Relaxed structures from a DFT study of GaMe3 adsorbed on Si(100)-(2×1), with one OH and one H on each dimer, and every OH on the same side of the row

They can include metastable forms and reference structures, such as a clean host or a free molecule. Learned potentials proposed many of the starting structures, and made any amorphous part.

A slab (C3GaH33O4Si56), relaxed in r2SCAN+rVV10 with the first 32 atoms held:
97
Lattice="10.8715 0 0 0 10.8715 0 0 0 32" pbc="T T F"
H 0.806 0.806 5.006
H 6.239 0.804 5
H 1.912 1.912 5.006
H 7.35 1.914 5
H 3.524 3.524 5.006
H 8.957 3.522 5
H 4.63 4.63 5.006
H 10.068 4.632 5
H 0.804 6.239 5
H 6.242 6.242 5.006
H 7.348 7.348 5.006
H 1.914 7.35 5
H 3.522 8.957 5
H 8.959 8.959 5.006
H 4.632 10.068 5
H 10.066 10.066 5.006
Si 0 0 5.928
Si 5.436 0 5.928
Si 2.718 2.718 5.928
Si 8.154 2.718 5.928
Si 0 5.436 5.928
Si 5.436 5.436 5.928
Si 2.718 8.154 5.928
Si 8.154 8.154 5.928
Si 4.077 1.359 7.287
Si 9.513 1.359 7.287
Si 1.359 4.077 7.287
Si 6.795 4.077 7.287
Si 4.077 6.795 7.287
Si 9.513 6.795 7.287
Si 1.359 9.513 7.287
Si 6.795 9.513 7.287
Si 8.129 0.02 8.644
Si 5.449 2.691 8.644
Si 10.851 2.744 8.643
Si 8.178 5.426 8.644
Si 2.693 5.456 8.645
Si 0.016 8.124 8.643
Si 5.416 8.18 8.646
Si 2.751 10.853 8.642
Si 1.377 1.371 9.913
Si 4.063 4.065 9.925
Si 6.803 6.81 9.93
Si 9.497 9.496 9.92
Si 6.783 1.349 10.079
Si 9.519 4.09 10.075
Si 1.354 6.79 10.081
Si 4.087 9.521 10.085
Si 5.459 5.408 11.209
Si 0.041 10.834 11.185
Si 2.709 2.721 11.28
Si 8.141 8.167 11.291
Si 8.148 2.723 11.441
Si 0.002 5.436 11.5
Si 2.726 8.151 11.458
Si 5.441 10.868 11.512
Si 9.606 1.271 12.599
Si 6.733 4.136 12.716
Si 4.157 6.699 12.655
Si 1.304 9.574 12.715
Si 4.01 1.432 12.755
Si 1.414 4.012 12.791
Si 9.443 6.865 12.751
Si 6.846 9.446 12.823
Si 2.21 0.494 13.946
Si 0.456 2.158 13.919
Si 4.94 3.236 13.947
Si 7.652 5.917 13.948
Si 10.389 8.662 13.945
Si 8.72 10.41 13.904
Si 3.24 4.962 13.955
Si 5.894 7.585 13.965
H 5.329 2.901 15.347
H 8.007 5.517 15.342
H 10.769 8.332 15.35
H 2.536 0.123 15.355
O 8.445 0.208 15.441
O 10.605 2.358 15.422
O 2.827 5.462 15.481
O 5.221 7.798 15.468
H 5.399 10.688 15.469
H 9.049 0.94 15.662
H 3.396 6.152 15.843
H 0.245 2.775 16.122
H 8.024 8.092 16.083
H 5.741 8.296 16.112
C 5.517 10.818 16.55
H 5.282 0.987 16.781
H 4.754 10.198 17.029
C 7.955 8.494 17.1
Ga 7.354 10.389 17.158
H 8.956 8.415 17.532
H 7.309 7.818 17.668
H 8.098 1.78 18.135
C 8.248 0.736 18.419
H 9.322 0.542 18.472
H 7.848 0.618 19.43

A slab (C3GaH33O4Si56), relaxed in r2SCAN+rVV10 with the first 32 atoms held:
97
Lattice="10.8715 0 0 0 10.8715 0 0 0 32" pbc="T T F"
H 0.806 0.806 5.006
H 6.239 0.804 5
H 1.912 1.912 5.006
H 7.35 1.914 5
H 3.524 3.524 5.006
H 8.957 3.522 5
H 4.63 4.63 5.006
H 10.068 4.632 5
H 0.804 6.239 5
H 6.242 6.242 5.006
H 7.348 7.348 5.006
H 1.914 7.35 5
H 3.522 8.957 5
H 8.959 8.959 5.006
H 4.632 10.068 5
H 10.066 10.066 5.006
Si 0 0 5.928
Si 5.436 0 5.928
Si 2.718 2.718 5.928
Si 8.154 2.718 5.928
Si 0 5.436 5.928
Si 5.436 5.436 5.928
Si 2.718 8.154 5.928
Si 8.154 8.154 5.928
Si 4.077 1.359 7.287
Si 9.513 1.359 7.287
Si 1.359 4.077 7.287
Si 6.795 4.077 7.287
Si 4.077 6.795 7.287
Si 9.513 6.795 7.287
Si 1.359 9.513 7.287
Si 6.795 9.513 7.287
Si 8.132 0.025 8.643
Si 5.46 2.71 8.646
Si 10.847 2.74 8.644
Si 8.167 5.407 8.643
Si 2.697 5.461 8.646
Si 0.035 8.135 8.641
Si 5.411 8.175 8.644
Si 2.733 10.841 8.643
Si 1.348 1.347 9.919
Si 4.085 4.096 9.935
Si 6.776 6.777 9.923
Si 9.531 9.523 9.911
Si 6.8 1.371 10.075
Si 9.506 4.074 10.078
Si 1.371 6.803 10.087
Si 4.065 9.501 10.081
Si 2.747 2.683 11.207
Si 8.201 8.109 11.184
Si 10.861 0.007 11.271
Si 5.413 5.461 11.303
Si 5.431 0.002 11.443
Si 8.154 2.72 11.495
Si 0.005 5.433 11.456
Si 2.727 8.147 11.518
Si 1.438 3.975 12.639
Si 6.892 9.417 12.59
Si 4.016 1.412 12.726
Si 6.721 4.149 12.742
Si 9.457 6.852 12.724
Si 1.287 9.588 12.741
Si 9.572 1.3 12.784
Si 4.127 6.738 12.858
Si 2.218 0.508 13.949
Si 4.934 3.204 13.947
Si 7.668 5.932 13.95
Si 6.018 7.702 13.936
Si 10.365 8.653 13.944
Si 8.611 10.321 13.906
Si 0.525 2.246 13.954
Si 3.161 4.855 13.964
H 2.597 0.142 15.347
H 5.292 2.824 15.347
H 8.047 5.558 15.341
H 10.714 8.291 15.351
O 7.865 10.551 15.393
O 0.123 2.763 15.475
O 2.458 5.007 15.463
O 5.835 8.426 15.464
H 6.339 9.259 15.521
H 0.697 3.463 15.814
H 8.385 0.024 16.125
H 3.038 5.316 16.177
H 5.018 5.64 16.455
H 8.455 7.84 16.837
H 3.728 6.763 17.022
C 4.68 6.284 17.274
Ga 5.987 7.749 17.546
H 8.15 6.299 17.637
C 7.919 7.365 17.665
H 4.32 9.675 17.951
H 5.978 10.282 18.049
H 4.539 5.66 18.158
C 5.326 9.441 18.305
H 8.329 7.776 18.591
H 5.29 9.389 19.396

A slab (C3GaH33O4Si56), relaxed in r2SCAN+rVV10 with the first 32 atoms held:
97
Lattice="10.8715 0 0 0 10.8715 0 0 0 32" pbc="T T F"
H 0.806 0.806 5.006
H 6.239 0.804 5
H 1.912 1.912 5.006
H 7.35 1.914 5
H 3.524 3.524 5.006
H 8.957 3.522 5
H 4.63 4.63 5.006
H 10.068 4.632 5
H 0.804 6.239 5
H 6.242 6.242 5.006
H 7.348 7.348 5.006
H 1.914 7.35 5
H 3.522 8.957 5
H 8.959 8.959 5.006
H 4.632 10.068 5
H 10.066 10.066 5.006
Si 0 0 5.928
Si 5.436 0 5.928
Si 2.718 2.718 5.928
Si 8.154 2.718 5.928
Si 0 5.436 5.928
Si 5.436 5.436 5.928
Si 2.718 8.154 5.928
Si 8.154 8.154 5.928
Si 4.077 1.359 7.287
Si 9.513 1.359 7.287
Si 1.359 4.077 7.287
Si 6.795 4.077 7.287
Si 4.077 6.795 7.287
Si 9.513 6.795 7.287
Si 1.359 9.513 7.287
Si 6.795 9.513 7.287
Si 8.128 0.022 8.643
Si 5.451 2.691 8.644
Si 10.852 2.743 8.643
Si 8.181 5.421 8.644
Si 2.694 5.455 8.644
Si 0.016 8.126 8.644
Si 5.415 8.178 8.643
Si 2.746 10.856 8.644
Si 1.369 1.37 9.922
Si 4.066 4.066 9.925
Si 6.806 6.808 9.923
Si 9.497 9.502 9.92
Si 6.788 1.353 10.08
Si 9.522 4.086 10.079
Si 1.352 6.785 10.079
Si 4.084 9.519 10.079
Si 5.461 5.414 11.207
Si 0.021 10.847 11.202
Si 2.707 2.727 11.28
Si 8.146 8.162 11.279
Si 8.161 2.716 11.452
Si 0.005 5.431 11.503
Si 2.723 8.147 11.451
Si 5.446 10.862 11.499
Si 9.595 1.27 12.651
Si 4.003 1.414 12.741
Si 6.748 4.144 12.711
Si 4.17 6.713 12.654
Si 9.441 6.863 12.745
Si 1.29 9.561 12.7
Si 1.419 4.011 12.801
Si 6.862 9.451 12.801
Si 2.197 0.475 13.923
Si 0.465 2.161 13.947
Si 4.931 3.24 13.895
Si 10.377 8.66 13.942
Si 3.243 4.984 13.953
Si 7.646 5.932 13.953
Si 5.907 7.618 13.963
Si 8.695 10.405 13.959
H 2.521 0.069 15.32
H 5.371 2.892 15.301
H 10.769 8.306 15.34
H 8.002 5.543 15.35
H 5.152 10.849 15.406
O 8.343 0.075 15.488
O 10.714 2.387 15.479
O 2.882 5.501 15.486
O 5.328 7.868 15.5
H 8.932 0.773 15.8
H 3.449 6.21 15.813
H 5.399 8.76 15.87
H 2.615 2.699 16.023
H 0.482 2.641 16.157
C 5.174 0.035 16.499
H 6.159 10.589 16.845
H 4.391 10.254 16.895
Ga 4.797 1.898 17.06
C 2.906 2.483 17.056
H 2.265 1.681 17.431
H 7.171 2.757 17.529
H 2.75 3.39 17.64
H 5.984 4.017 17.916
C 6.188 2.947 17.963
H 6.231 2.66 19.018

The free adsorbate (C3GaH9), relaxed in r2SCAN+rVV10:
13
C3GaH9
Ga 0.018 0.003 -0.005
C 1.041 1.34 0.999
H 2.114 1.144 0.977
H 0.728 1.309 2.047
H 0.856 2.353 0.639
C -1.698 0.499 -0.815
H -2.213 1.271 -0.243
H -2.363 -0.357 -0.937
H -1.512 0.91 -1.812
C 0.675 -1.835 -0.19
H 0.511 -2.213 -1.201
H 1.732 -1.935 0.057
H 0.111 -2.487 0.484
